Relaxed crystal structures

Hf6NbN7 (R-3), relaxed in r2SCAN:
{"group": "R-3", "cell": {"a": 8.445, "c": 7.815}, "sites": [["Nb", "3a", 0, 0, 0], ["Hf", "18f", 0.4267, 0.1465, 0.0035], ["N", "3b", 0, 0, 0.5], ["N", "18f", 0.4214, 0.1392, 0.5045]]}

Hf6TaN7 (R-3), relaxed in r2SCAN:
{"group": "R-3", "cell": {"a": 8.428, "c": 7.814}, "sites": [["Ta", "3a", 0, 0, 0], ["Hf", "18f", 0.4261, 0.145, 0.0025], ["N", "3b", 0, 0, 0.5], ["N", "18f", 0.4258, 0.1425, 0.503]]}

Hf6MoN7 (R-3), relaxed in r2SCAN:
{"group": "R-3", "cell": {"a": 8.44, "c": 7.769}, "sites": [["Mo", "3a", 0, 0, 0], ["Hf", "18f", 0.4272, 0.149, 0.0051], ["N", "3b", 0, 0, 0.5], ["N", "18f", 0.421, 0.1406, 0.5034]]}

Hf6VN7 (R-3), relaxed in r2SCAN:
{"group": "R-3", "cell": {"a": 8.419, "c": 7.771}, "sites": [["V", "3a", 0, 0, 0], ["Hf", "18f", 0.4287, 0.1478, 0.002], ["N", "3b", 0, 0, 0.5], ["N", "18f", 0.4286, 0.1445, 0.4987]]}

Hf5Nb2N7 (P-1), relaxed in r2SCAN:
{"group": "P-1", "cell": {"a": 5.515, "b": 5.569, "c": 5.48, "alpha": 99.77, "beta": 99.65, "gamma": 100.27}, "sites": [["Hf", "1a", 0, 0, 0], ["Nb", "2i", 0.1252, 0.565, 0.2672], ["Hf", "2i", 0.2884, 0.1511, 0.5652], ["Hf", "2i", 0.5927, 0.2954, 0.1415], ["N", "1h", 0.5, 0.5, 0.5], ["N", "2i", 0.6376, 0.0616, 0.7849], ["N", "2i", 0.7698, 0.659, 0.0688], ["N", "2i", 0.0737, 0.797, 0.6388]]}

ScHfNb2N4 (P-3m1), relaxed in r2SCAN:
{"group": "P-3m1", "cell": {"a": 3.07, "c": 10.755}, "sites": [["Hf", "1a", 0, 0, 0], ["Sc", "1b", 0, 0, 0.5], ["Nb", "2d", "1/3", "2/3", 0.2531], ["N", "2d", "1/3", "2/3", 0.8739], ["N", "2d", "1/3", "2/3", 0.6228]]}

Hf6NbN7 (R3m), relaxed in r2SCAN:
{"group": "R3m", "cell": {"a": 3.143, "c": 56.411}, "sites": [["Nb", "3a", 0, 0, 0], ["Hf", "3a", 0, 0, 0.7143], ["Hf", "3a", 0, 0, 0.4276], ["Hf", "3a", 0, 0, 0.8093], ["Hf", "3a", 0, 0, 0.1894], ["Hf", "3a", 0, 0, 0.9045], ["Hf", "3a", 0, 0, 0.6177], ["N", "3a", 0, 0, 0.3574], ["N", "3a", 0, 0, 0.0692], ["N", "3a", 0, 0, 0.1194], ["N", "3a", 0, 0, 0.4978], ["N", "3a", 0, 0, 0.5479], ["N", "3a", 0, 0, 0.2597], ["N", "3a", 0, 0, 0.3099]]}

Hf6NbN7 (R3m), relaxed in r2SCAN:
{"group": "R3m", "cell": {"a": 6.289, "c": 56.374}, "sites": [["Hf", "3a", 0, 0, 0], ["Nb", "9b", 0.4991, 0.5009, 0.0004], ["Hf", "3a", 0, 0, 0.7139], ["Hf", "9b", 0.5, 0.5, 0.7145], ["Hf", "3a", 0, 0, 0.4281], ["Hf", "9b", 0.4998, 0.5002, 0.4281], ["Hf", "3a", 0, 0, 0.8095], ["Hf", "9b", 0.5, 0.5, 0.8095], ["Hf", "3a", 0, 0, 0.1899], ["Hf", "9b", 0.4999, 0.5001, 0.19], ["Hf", "3a", 0, 0, 0.9044], ["Hf", "9b", 0.5002, 0.4998, 0.9049], ["Nb", "3a", 0, 0, 0.6176], ["Hf", "9b", 0.4993, 0.5007, 0.6183], ["N", "3a", 0, 0, 0.358], ["N", "9b", 0.5007, 0.4993, 0.358], ["N", "3a", 0, 0, 0.0696], ["N", "9b", 0.5004, 0.4996, 0.0696], ["N", "3a", 0, 0, 0.12], ["N", "9b", 0.4999, 0.5001, 0.12], ["N", "3a", 0, 0, 0.4983], ["N", "9b", 0.4999, 0.5001, 0.4983], ["N", "3a", 0, 0, 0.5486], ["N", "9b", 0.5003, 0.4997, 0.5485], ["N", "3a", 0, 0, 0.2604], ["N", "9b", 0.5013, 0.4987, 0.2601], ["N", "3a", 0, 0, 0.3101], ["N", "9b", 0.4981, 0.5019, 0.3097]]}
